Relaxed structures: Fm-3m SrSe(100) on Fd-3m Ge(100)

4 cells of SrSe(100) on 5 of Ge(100), with [01-1] along [01-3]; the film is strained by +1.2% and +1.2% in the plane and −0.1% along its normal. The learned potential PET-MAD placed the film on the substrate, for up to three pairs of terminations. DFT then relaxed up to 6 Å on each side of the interface, with the rest of the substrate held and the rest of the film rigid, and the same atoms of each slab alone.

The interface (80 Ge, 10 H, 24 Se and 24 Sr atoms), relaxed in r2SCAN+rVV10:
138
Lattice="4.0008 8.0016 0 -8.0016 4.0008 0 0 0 53.76" pbc="T T F"
H -2.807 2.016 6.668
H -1.188 2.007 6.673
H -6.807 6.016 6.668
H -5.189 6.008 6.673
H -2.807 6.016 6.668
H -1.188 6.008 6.673
H 1.194 6.016 6.668
H 2.812 6.008 6.673
H -2.807 10.017 6.668
H -1.188 10.009 6.673
Ge -3.996 2.009 7.613
Ge 0.005 2.009 7.613
Ge -3.996 6.01 7.613
Ge 0.005 6.01 7.613
Ge -3.996 10.011 7.613
Ge 0.003 0.008 8.99
Ge -3.997 4.009 8.99
Ge 0.003 4.009 8.99
Ge -3.997 8.01 8.99
Ge 0.003 8.01 8.99
Ge -5.998 4.005 10.399
Ge -1.997 4.005 10.399
Ge 2.004 4.005 10.399
Ge -1.997 8.006 10.399
Ge 2.004 8.006 10.399
Ge -1.999 2.005 11.82
Ge -6 6.005 11.82
Ge -1.999 6.005 11.82
Ge 2.001 6.005 11.82
Ge -2 10.006 11.82
Ge -4.001 2 13.237
Ge 0 2 13.237
Ge -4.001 6.001 13.237
Ge 0 6.001 13.237
Ge -4.001 10.002 13.237
Ge 0 0 14.652
Ge -4.001 4.001 14.652
Ge 0 4.001 14.652
Ge -4.001 8.002 14.652
Ge 0 8.002 14.652
Ge -6.001 4.001 16.066
Ge -2 4.001 16.066
Ge 2 4.001 16.066
Ge -2 8.002 16.066
Ge 2 8.002 16.066
Ge -2 2 17.48
Ge -6.001 6.001 17.48
Ge -2 6.001 17.48
Ge 2 6.001 17.48
Ge -2 10.002 17.48
Ge -4.001 2 18.895
Ge 0 2 18.895
Ge -4.001 6.001 18.895
Ge 0 6.001 18.895
Ge -4.001 10.002 18.895
Ge 0 0 20.309
Ge -4.001 4.001 20.309
Ge 0 4.001 20.309
Ge -4.001 8.002 20.309
Ge 0 8.002 20.309
Ge -6.001 4.001 21.724
Ge -2 4.001 21.724
Ge 2 4.001 21.724
Ge -2 8.002 21.724
Ge 2 8.002 21.724
Ge -2 2 23.139
Ge -6.001 6.001 23.139
Ge -2 6.001 23.139
Ge 2 6.001 23.139
Ge -2 10.002 23.139
Ge -0.003 9.908 24.508
Ge -4.021 10.069 24.547
Ge 0.004 1.992 24.597
Ge 0.011 5.928 24.562
Ge -3.997 6.038 24.551
Ge -3.964 3.939 25.813
Ge -0.009 7.92 25.946
Ge -3.999 8.091 25.96
Ge -0.031 0.019 26.068
Ge 0.01 3.957 26.071
Ge -5.904 3.875 27.336
Ge -2.079 4.036 27.363
Ge -1.989 8.085 27.354
Ge 2.012 4.086 27.531
Ge 1.911 7.96 27.481
Ge -4.946 5.937 28.201
Ge -2.705 2.039 28.699
Ge -2.537 6.075 28.654
Ge -1.534 10.006 28.869
Ge 2.506 6.061 28.964
Se -1.332 2.076 30.985
Se 0.877 6.115 31.206
Sr -6.091 7.156 31.349
Sr -3.963 11.06 31.441
Sr -2.235 5.133 31.53
Sr -0.308 9.094 31.524
Se -5.16 4.24 31.598
Se -3.212 8.089 31.685
Sr 0.84 6.111 34.529
Se -6.263 7.124 34.528
Sr -1.212 2.102 34.57
Sr -5.196 4.139 34.597
Se -2.145 5.09 34.608
Sr -3.216 8.105 34.628
Se -0.175 9.106 34.592
Se -4.207 11.146 34.568
Se -1.198 2.115 37.689
Se -5.199 4.116 37.689
Sr -2.198 5.116 37.689
Se 0.802 6.116 37.689
Sr -6.199 7.116 37.689
Se -3.198 8.116 37.689
Sr -0.198 9.117 37.689
Sr -4.199 11.117 37.689
Sr -1.198 2.115 40.811
Sr -5.199 4.116 40.811
Se -2.198 5.116 40.811
Sr 0.802 6.116 40.811
Se -6.199 7.116 40.811
Sr -3.198 8.116 40.811
Se -0.198 9.117 40.811
Se -4.199 11.117 40.811
Se -1.199 2.118 43.912
Se -5.2 4.119 43.912
Sr -2.194 5.121 43.937
Se 0.801 6.119 43.912
Sr -6.194 7.121 43.937
Se -3.2 8.119 43.912
Sr -0.193 9.121 43.937
Sr -4.194 11.122 43.937
Sr -1.199 2.117 46.96
Sr -5.2 4.118 46.96
Se -2.201 5.118 47.042
Sr 0.801 6.118 46.96
Se -6.202 7.119 47.042
Sr -3.2 8.119 46.96
Se -0.2 9.119 47.042
Se -4.201 11.119 47.042

The strained slab of Fm-3m SrSe(100) alone (24 Se and 24 Sr atoms), relaxed in r2SCAN+rVV10:
48
Lattice="4.0008 8.0016 0 -8.0016 4.0008 0 0 0 28.8" pbc="T T F"
Se -1.246 2.001 6.607
Se -5.246 3.999 6.608
Se 0.754 5.998 6.611
Se -3.246 8.001 6.609
Sr -2.246 4.998 6.689
Sr -6.246 7 6.689
Sr -0.246 8.998 6.689
Sr -4.243 11.001 6.689
Sr -1.245 1.997 9.711
Sr -5.245 3.999 9.712
Se -2.246 5 9.738
Sr 0.757 5.999 9.712
Se -6.247 7.001 9.738
Sr -3.244 7.999 9.711
Se -0.246 9 9.738
Se -4.246 11.001 9.738
Se -1.244 1.997 12.839
Se -5.245 3.997 12.839
Sr -2.244 4.997 12.839
Se 0.757 5.998 12.839
Sr -6.245 6.998 12.839
Se -3.244 7.998 12.839
Sr -0.244 8.998 12.839
Sr -4.244 10.999 12.839
Sr -1.244 1.997 15.961
Sr -5.245 3.997 15.961
Se -2.244 4.997 15.961
Sr 0.757 5.998 15.961
Se -6.245 6.998 15.961
Sr -3.244 7.998 15.961
Se -0.244 8.998 15.961
Se -4.244 10.999 15.961
Se -1.245 2 19.062
Se -5.246 4 19.062
Sr -2.239 5.002 19.087
Se 0.755 6 19.062
Sr -6.24 7.003 19.087
Se -3.245 8.001 19.062
Sr -0.239 9.003 19.087
Sr -4.24 11.003 19.087
Sr -1.245 1.999 22.111
Sr -5.246 3.999 22.111
Sr 0.755 6 22.111
Sr -3.245 8 22.111
Se -2.246 5 22.193
Se -6.247 7 22.193
Se -0.246 9 22.193
Se -4.247 11.001 22.193
